Relaxed structures: P63/mmc Ti(0001) on P63/mmc Al5C3N(0001)

9 cells of Ti(0001) on 7 of Al5C3N(0001), with [2-1-10] along [5-4-10]; the film is strained by +0.0% and +0.0% in the plane and +0.1% along its normal. The learned potential PET-MAD placed the film on the substrate, for up to three pairs of terminations. DFT then relaxed up to 6 Å on each side of the interface, with the rest of the substrate held and the rest of the film rigid, and the same atoms of each slab alone.

The interface (Al70C42N14Ti45), relaxed in r2SCAN+rVV10:
171
Lattice="-1.6611 8.6315 0 -6.6445 -5.7543 0 0 0 43.2" pbc="T T F"
N -4.981 -2.881 6.512
N -6.642 -0.003 6.512
N -3.32 -0.003 6.512
N -8.303 2.874 6.512
N -4.981 2.874 6.512
N -1.659 2.874 6.512
N -3.32 5.751 6.512
Al -6.643 -1.921 6.652
Al -3.321 -1.921 6.652
Al -4.982 0.956 6.652
Al -1.66 0.956 6.652
Al -6.643 3.833 6.652
Al -3.321 3.833 6.652
Al -1.66 6.71 6.652
Al -4.982 -2.881 8.543
Al -6.643 -0.004 8.543
Al -3.321 -0.004 8.543
Al -4.982 2.873 8.543
Al -1.66 2.873 8.543
Al -3.321 5.75 8.543
Al -1.66 8.628 8.543
C -6.642 -1.922 8.863
C -3.32 -1.922 8.863
C -4.981 0.955 8.863
C -1.659 0.955 8.863
C -6.642 3.833 8.863
C -3.32 3.833 8.863
C -1.659 6.71 8.863
Al -6.644 -1.918 10.775
Al -3.322 -1.918 10.775
Al -4.983 0.959 10.775
Al -1.661 0.959 10.775
Al -6.644 3.836 10.775
Al -3.322 3.836 10.775
Al -1.661 6.714 10.775
C -4.983 -2.877 11.765
C -6.644 0 11.765
C -3.322 0 11.765
C 0 0 11.765
C -4.983 2.877 11.765
C -1.661 2.877 11.765
C -3.322 5.754 11.765
Al -6.644 -3.836 12.756
Al -4.983 -0.959 12.756
Al -1.661 -0.959 12.756
Al -6.644 1.918 12.756
Al -3.322 1.918 12.756
Al -4.983 4.795 12.756
Al -1.661 4.795 12.756
C -6.644 -3.836 14.672
C -4.983 -0.959 14.672
C -1.661 -0.959 14.672
C -6.644 1.918 14.672
C -3.322 1.918 14.672
C -4.983 4.795 14.672
C -1.661 4.795 14.672
Al -4.983 -2.877 14.964
Al -6.644 0 14.964
Al -3.322 0 14.964
Al 0 0 14.964
Al -4.983 2.877 14.964
Al -1.661 2.877 14.964
Al -3.322 5.754 14.964
Al -6.644 -3.836 16.954
N -4.983 -2.877 16.954
Al -4.983 -0.959 16.954
Al -1.661 -0.959 16.954
N -6.644 0 16.954
N -3.322 0 16.954
N 0 0 16.954
Al -6.644 1.918 16.954
Al -3.322 1.918 16.954
N -4.983 2.877 16.954
N -1.661 2.877 16.954
Al -4.983 4.795 16.954
Al -1.661 4.795 16.954
N -3.322 5.754 16.954
Al -4.983 -2.877 18.944
Al -6.644 0 18.944
Al -3.322 0 18.944
Al 0 0 18.944
Al -4.983 2.877 18.944
Al -1.661 2.877 18.944
Al -3.322 5.754 18.944
C -6.644 -3.836 19.236
C -4.983 -0.959 19.236
C -1.661 -0.959 19.236
C -6.644 1.918 19.236
C -3.322 1.918 19.236
C -4.983 4.795 19.236
C -1.661 4.795 19.236
Al -5.011 -0.967 21.15
Al -6.637 -3.822 21.154
Al -1.651 -0.938 21.152
Al -6.64 1.918 21.154
Al -3.306 1.894 21.154
Al -4.97 4.772 21.151
Al -1.677 4.792 21.156
C -4.997 -2.878 22.136
C -3.311 0.004 22.141
C -3.321 5.737 22.143
C -6.644 0.002 22.157
C -8.297 2.872 22.159
C -4.984 2.864 22.153
C -1.655 2.869 22.171
Al -3.333 -1.921 23.066
Al -4.965 0.952 23.137
Al -6.654 3.839 23.139
Al -1.659 6.701 23.137
Al -6.694 -1.893 23.19
Al -1.595 0.978 23.197
Al -3.319 3.76 23.172
C -3.331 -1.924 24.974
C -6.666 -1.852 25.133
C -4.905 0.949 25.079
C -1.571 0.93 25.142
C -3.37 3.771 25.108
C -6.674 3.886 25.073
C -1.701 6.638 25.073
Al -4.999 -2.808 25.246
Al -3.233 -0.043 25.244
Al -3.397 5.698 25.192
Al -6.615 0.078 25.406
Al -8.235 2.789 25.449
Al -5.063 2.855 25.382
Al -1.662 2.871 25.606
Ti -3.369 -1.927 27.31
Ti -4.536 0.833 27.305
Ti -6.65 4.248 27.314
Ti -2.053 6.22 27.333
Ti -6.241 -1.636 27.405
Ti -1.61 0.49 27.428
Ti -3.789 4.032 27.377
Ti -6.902 1.782 28.04
Ti -1.757 3.005 28.332
Ti -4.602 -0.584 29.844
Ti -3.322 7.092 29.8
Ti -6.382 -5.33 29.911
Ti -7.308 0.077 29.936
Ti -4.986 2.324 29.886
Ti -5.681 5.027 29.915
Ti -2.467 1.156 30.021
Ti -6.553 -2.607 30.052
Ti -3.016 4.347 30.077
Ti -5.669 -3.839 32.216
Ti -3.455 -1.92 32.216
Ti -6.223 -0.961 32.216
Ti -1.24 -0.002 32.216
Ti -4.008 0.957 32.216
Ti -6.777 1.916 32.216
Ti -1.793 2.875 32.216
Ti -4.562 3.834 32.216
Ti -2.347 5.752 32.216
Ti -6.778 -2.561 34.576
Ti -4.564 -0.643 34.576
Ti -7.332 0.316 34.576
Ti -2.349 1.275 34.576
Ti -5.117 2.234 34.576
Ti -7.886 3.193 34.576
Ti -2.902 4.152 34.576
Ti -5.671 5.111 34.576
Ti -3.456 7.029 34.576
Ti -5.681 -3.842 36.746
Ti -3.466 -1.924 36.746
Ti -6.234 -0.965 36.746
Ti -1.251 -0.006 36.746
Ti -4.02 0.953 36.746
Ti -6.788 1.912 36.746
Ti -1.805 2.871 36.746
Ti -4.573 3.83 36.746
Ti -2.358 5.748 36.746

The strained slab of P63/mmc Ti(0001) alone (Ti45), relaxed in r2SCAN+rVV10:
45
Lattice="-1.6611 8.6315 0 -6.6445 -5.7543 0 0 0 22.4" pbc="T T F"
Ti -5.649 -3.632 6.692
Ti -3.434 -1.714 6.693
Ti -6.201 -0.752 6.689
Ti -1.221 0.206 6.689
Ti -3.986 1.166 6.693
Ti -6.759 2.121 6.692
Ti -1.773 3.081 6.692
Ti -4.543 4.043 6.688
Ti -2.325 5.959 6.693
Ti -6.198 -5.216 8.844
Ti -3.981 -3.298 8.846
Ti -6.749 -2.336 8.843
Ti -1.766 -1.378 8.844
Ti -4.536 -0.42 8.845
Ti -7.302 0.537 8.848
Ti -2.319 1.497 8.848
Ti -5.089 2.459 8.843
Ti -2.877 4.374 8.844
Ti -5.636 -3.606 11.202
Ti -3.421 -1.688 11.202
Ti -6.189 -0.729 11.202
Ti -1.206 0.23 11.202
Ti -3.974 1.189 11.202
Ti -6.743 2.148 11.202
Ti -1.76 3.107 11.202
Ti -4.528 4.066 11.202
Ti -2.313 5.984 11.202
Ti -6.191 -5.206 13.562
Ti -3.976 -3.288 13.562
Ti -6.744 -2.328 13.562
Ti -1.761 -1.37 13.562
Ti -4.53 -0.41 13.562
Ti -7.298 0.549 13.562
Ti -2.315 1.508 13.562
Ti -5.083 2.467 13.562
Ti -2.869 4.385 13.562
Ti -5.647 -3.61 15.732
Ti -3.432 -1.692 15.732
Ti -6.201 -0.733 15.732
Ti -1.217 0.226 15.732
Ti -3.986 1.185 15.732
Ti -6.754 2.144 15.732
Ti -1.771 3.103 15.732
Ti -4.539 4.062 15.732
Ti -2.325 5.981 15.732

The interface (Al70C42N14Ti45), relaxed in r2SCAN+rVV10:
171
Lattice="-1.6611 8.6315 0 -6.6445 -5.7543 0 0 0 43.2" pbc="T T F"
Al -4.984 -2.878 6.567
Al -6.645 -0.001 6.567
Al -3.323 -0.001 6.567
Al -0.001 -0.001 6.567
Al -4.984 2.876 6.567
Al -1.662 2.876 6.567
Al -3.323 5.753 6.567
C -6.645 -3.837 6.81
C -4.984 -0.96 6.81
C -1.662 -0.96 6.81
C -6.645 1.917 6.81
C -3.323 1.917 6.81
C -4.984 4.794 6.81
C -1.662 4.794 6.81
Al -6.641 -3.839 8.752
Al -4.98 -0.961 8.752
Al -1.658 -0.961 8.752
Al -6.641 1.916 8.752
Al -3.319 1.916 8.752
Al -4.98 4.793 8.752
Al -1.658 4.793 8.752
C -4.983 -2.879 9.759
C -6.644 -0.002 9.759
C -3.321 -0.002 9.759
C -4.983 2.875 9.759
C -1.66 2.875 9.759
C -3.321 5.753 9.759
C -1.66 8.63 9.759
Al -6.644 -1.919 10.743
Al -3.322 -1.919 10.743
Al -4.983 0.958 10.743
Al -1.661 0.958 10.743
Al -6.644 3.835 10.743
Al -3.322 3.835 10.743
Al -1.661 6.712 10.743
C -6.644 -1.918 12.657
C -3.322 -1.918 12.657
C -4.983 0.959 12.657
C -1.661 0.959 12.657
C -6.644 3.836 12.657
C -3.322 3.836 12.657
C -1.661 6.713 12.657
Al -4.983 -2.877 12.949
Al -6.644 0 12.949
Al -3.322 0 12.949
Al 0 0 12.949
Al -4.983 2.877 12.949
Al -1.661 2.877 12.949
Al -3.322 5.754 12.949
N -4.983 -2.877 14.939
Al -6.644 -1.918 14.939
Al -3.322 -1.918 14.939
N -6.644 0 14.939
N -3.322 0 14.939
N 0 0 14.939
Al -4.983 0.959 14.939
Al -1.661 0.959 14.939
N -4.983 2.877 14.939
N -1.661 2.877 14.939
Al -6.644 3.836 14.939
Al -3.322 3.836 14.939
N -3.322 5.754 14.939
Al -1.661 6.713 14.939
Al -4.983 -2.877 16.93
Al -6.644 0 16.93
Al -3.322 0 16.93
Al 0 0 16.93
Al -4.983 2.877 16.93
Al -1.661 2.877 16.93
Al -3.322 5.754 16.93
C -6.644 -1.918 17.222
C -3.322 -1.918 17.222
C -4.983 0.959 17.222
C -1.661 0.959 17.222
C -6.644 3.836 17.222
C -3.322 3.836 17.222
C -1.661 6.713 17.222
Al -6.644 -1.918 19.137
Al -3.322 -1.918 19.137
Al -4.983 0.959 19.137
Al -1.661 0.959 19.137
Al -6.644 3.836 19.137
Al -3.322 3.836 19.137
Al -1.661 6.713 19.137
C -4.983 -2.877 20.129
C -6.644 0 20.129
C -3.322 0 20.129
C 0 0 20.129
C -4.983 2.877 20.129
C -1.661 2.877 20.129
C -3.322 5.754 20.129
Al -6.649 -3.837 21.135
Al -1.649 -0.965 21.114
Al -4.984 -0.944 21.114
Al -6.644 1.919 21.135
Al -3.321 1.923 21.136
Al -4.994 4.787 21.114
Al -1.657 4.793 21.136
C -1.636 -0.975 23.02
C -4.981 -0.928 23.021
C -5.009 4.783 23.019
C -6.647 -3.829 23.061
C -6.644 1.921 23.054
C -3.315 1.918 23.061
C -1.663 4.792 23.061
Al -4.982 -2.843 23.317
Al -3.293 -0.014 23.322
Al -3.349 5.737 23.32
Al -6.648 0.007 23.36
Al -8.3 2.878 23.357
Al -4.983 2.872 23.362
Al -1.664 2.88 23.376
Al -6.599 -3.797 25.262
N -4.986 -2.802 25.284
Al -1.625 -0.998 25.266
Al -4.97 -0.91 25.267
N -3.257 -0.042 25.286
Al -6.642 1.923 25.33
Al -3.311 1.858 25.293
Al -5.032 4.787 25.267
Al -1.713 4.82 25.285
N -3.387 5.718 25.282
N -6.643 0.004 25.384
N -0.003 0.005 25.389
N -4.98 2.879 25.384
N -1.657 2.877 25.456
Ti -4.891 -2.606 27.416
Ti -3.129 -0.213 27.422
Ti -3.599 5.677 27.417
Ti -5.694 0.519 27.667
Ti -5.876 3.461 27.667
Ti -1.673 7.551 27.666
Ti -0.704 1.533 27.798
Ti -3.296 2.69 27.837
Ti -0.995 4.398 27.827
Ti -6.62 -2.543 29.937
Ti -4.511 -0.683 29.907
Ti -7.282 0.382 29.914
Ti -2.223 1.252 29.948
Ti -5.006 2.143 29.917
Ti -7.669 3.25 29.897
Ti -2.81 4.194 29.939
Ti -5.455 5.106 29.912
Ti -3.342 7.13 29.901
Ti -4.986 -2.237 32.218
Ti -2.771 -0.319 32.218
Ti -5.54 0.64 32.218
Ti -0.557 1.599 32.218
Ti -3.325 2.558 32.218
Ti -6.094 3.518 32.218
Ti -1.11 4.477 32.218
Ti -3.879 5.436 32.218
Ti -1.664 7.354 32.218
Ti -6.647 -2.558 34.578
Ti -4.432 -0.64 34.578
Ti -7.201 0.319 34.578
Ti -2.217 1.278 34.578
Ti -4.986 2.237 34.578
Ti -7.755 3.196 34.578
Ti -2.771 4.155 34.578
Ti -5.54 5.114 34.578
Ti -3.325 7.032 34.578
Ti -4.989 -2.248 36.748
Ti -2.774 -0.33 36.748
Ti -5.542 0.629 36.748
Ti -0.559 1.588 36.748
Ti -3.327 2.547 36.748
Ti -6.096 3.506 36.748
Ti -1.113 4.465 36.748
Ti -3.881 5.424 36.748
Ti -1.666 7.342 36.748
